Relaxed surfaces of MoSe2 (P63/mmc)

Miller indices refer to the conventional cell with roughly a = 3.3 Å, c = 13.5 Å. A slab's termination, or an adsorbate's site, needn't be the most stable one. Unless it was free, the lattice is the bulk crystal's, which may come from another functional.

A (0001) slab (2 Mo and 4 Se atoms), relaxed in r2SCAN+rVV10:
6
Lattice="3.3054 0 0 -1.6527 2.8625 0 0 0 24.4409" pbc="T T F"
Se 0 1.908 7.288
Mo 1.653 0.954 8.944
Se 0 1.908 10.602
Se 1.653 0.954 13.839
Mo 0 1.908 15.497
Se 1.653 0.954 17.152
